Relaxed crystal structures

Mn3GaC (Pm-3m), no spin, relaxed in r2SCAN:
{"group": "Pm-3m", "cell": {"a": 3.75}, "sites": [["Mn", "3c", 0, 0.5, 0.5], ["Ga", "1a", 0, 0, 0], ["C", "1b", 0.5, 0.5, 0.5]]}

MgTi3C (Pm-3m), relaxed in r2SCAN:
{"group": "Pm-3m", "cell": {"a": 4.247}, "sites": [["Ti", "3c", 0, 0.5, 0.5], ["Mg", "1a", 0, 0, 0], ["C", "1b", 0.5, 0.5, 0.5]]}

Sc3SiC (Pm-3m), relaxed in r2SCAN:
{"group": "Pm-3m", "cell": {"a": 4.419}, "sites": [["Sc", "3c", 0, 0.5, 0.5], ["Si", "1a", 0, 0, 0], ["C", "1b", 0.5, 0.5, 0.5]]}

Cr3GaC (Pm-3m), no spin, relaxed in r2SCAN:
{"group": "Pm-3m", "cell": {"a": 3.827}, "sites": [["Cr", "3c", 0, 0.5, 0.5], ["Ga", "1a", 0, 0, 0], ["C", "1b", 0.5, 0.5, 0.5]]}

Ti3CuC (Pm-3m), relaxed in r2SCAN:
{"group": "Pm-3m", "cell": {"a": 4.122}, "sites": [["Ti", "3c", 0, 0.5, 0.5], ["Cu", "1a", 0, 0, 0], ["C", "1b", 0.5, 0.5, 0.5]]}
